Relaxed structures: Ge/Si0.78125Ge0.21875 on Si0.78125Ge0.21875(110)

Each layer is strained to the substrate's lattice, and an alloy is one quasirandom cell.

Bulk Ge, strained in its (110) plane (Ge4), relaxed in r2SCAN+rVV10:
{"group": "Imma", "cell": {"a": 3.875, "b": 4.06, "c": 5.48}, "sites": [["Ge", "4e", 0, 0.25, 0.8785]]}

A superlattice of the two layers (Ge78Si50), relaxed in r2SCAN:
128
Lattice="7.7499 0 0 0 10.96 0 0 0 31.714" pbc="T T T"
Ge 3.871 0.043 0.983
Ge 0.003 0.053 0.991
Ge 1.931 4.068 0.988
Ge 5.82 4.072 0.993
Ge 0.002 5.505 0.99
Ge 3.875 5.483 1.025
Ge 1.93 9.572 0.99
Ge 5.819 9.59 1.019
Ge 3.873 1.347 3.038
Ge 0.003 1.352 3.044
Ge 1.938 2.764 3.041
Ge 5.813 2.76 3.04
Ge 0.001 6.832 3.031
Ge 3.874 6.828 3.046
Ge 1.938 8.249 3.034
Ge 5.812 8.246 3.042
Ge 0 0.018 5.075
Ge 3.875 0.02 5.075
Ge 1.938 4.095 5.074
Ge 5.812 4.093 5.072
Ge 0 5.505 5.07
Ge 3.875 5.506 5.082
Ge 1.938 9.569 5.075
Ge 5.812 9.569 5.079
Ge 0 1.351 7.108
Ge 3.875 1.352 7.108
Ge 1.937 2.763 7.108
Ge 5.813 2.762 7.107
Ge 0 6.831 7.108
Ge 3.875 6.832 7.115
Ge 1.937 8.241 7.11
Ge 5.813 8.241 7.113
Ge 0 0.023 9.145
Ge 3.875 0.023 9.144
Ge 1.937 4.091 9.145
Ge 5.813 4.091 9.142
Ge 0 5.501 9.144
Ge 3.875 5.501 9.146
Ge 1.937 9.572 9.144
Ge 5.813 9.573 9.145
Ge 0 1.351 11.18
Ge 3.875 1.352 11.179
Ge 1.937 2.763 11.181
Ge 5.813 2.762 11.176
Ge 0 6.83 11.181
Ge 3.875 6.831 11.179
Ge 1.937 8.242 11.179
Ge 5.813 8.242 11.177
Ge 3.876 0.025 13.214
Ge 7.749 0.026 13.218
Ge 1.938 4.091 13.218
Ge 5.812 4.085 13.213
Ge 3.877 5.504 13.213
Ge 7.748 5.505 13.22
Ge 1.937 9.572 13.212
Ge 5.812 9.568 13.211
Ge 0.003 1.343 15.266
Ge 3.872 1.338 15.263
Ge 1.939 2.772 15.263
Ge 5.811 2.769 15.26
Ge 0.002 6.827 15.265
Ge 3.873 6.822 15.255
Ge 1.939 8.254 15.255
Ge 5.81 8.254 15.257
Si 1.936 4.123 17.234
Si 5.814 4.151 17.205
Si 0.006 5.462 17.227
Si 3.868 5.463 17.218
Si 1.936 9.596 17.229
Si 5.813 9.627 17.207
Si 0.008 10.938 17.228
Si 3.866 10.941 17.232
Si 0.022 1.354 19.129
Si 3.852 1.385 19.114
Si 1.926 2.729 19.133
Ge 5.822 2.738 19.129
Si 0.02 6.818 19.143
Si 3.855 6.849 19.108
Si 1.928 8.188 19.113
Ge 5.822 8.211 19.131
Ge 3.865 5.446 21.042
Ge 3.888 0.025 21.076
Si 7.736 0.032 21.071
Si 1.909 4.068 21.071
Si 5.841 4.102 21.094
Si 0.012 5.467 21.081
Ge 1.905 9.568 21.071
Si 5.841 9.618 21.062
Si -0.001 1.376 23.014
Si 3.874 1.4 23.034
Si 1.93 2.735 23.014
Si 5.819 2.744 23.018
Si 0.026 6.823 23.014
Ge 3.851 6.851 23.027
Si 1.905 8.218 23.035
Ge 5.849 8.242 23.008
Si 0.009 0.007 24.936
Si 3.865 0.003 24.933
Si 1.93 4.099 24.939
Si 5.82 4.13 24.919
Si 0.007 5.466 24.934
Si 1.929 9.593 24.937
Si 5.819 9.64 24.941
Si 3.869 5.448 24.955
Si 3.85 1.379 26.841
Si 3.854 6.844 26.841
Si 1.93 8.194 26.836
Si 0.024 1.355 26.858
Si 1.927 2.73 26.859
Ge 5.822 2.736 26.861
Si 0.021 6.819 26.859
Ge 5.82 8.217 26.863
Ge 3.887 0.019 28.803
Si 7.738 0.024 28.794
Si 1.91 4.074 28.792
Si 5.841 4.111 28.821
Ge 3.863 5.447 28.778
Si 0.014 5.467 28.797
Ge 1.906 9.566 28.8
Si 5.84 9.621 28.796
Si 3.877 1.417 30.74
Si 7.747 1.387 30.716
Si 1.929 2.725 30.719
Si 5.821 2.735 30.726
Si 0.024 6.829 30.72
Ge 3.853 6.865 30.749
Ge 5.852 8.228 30.725
Si 1.903 8.204 30.753
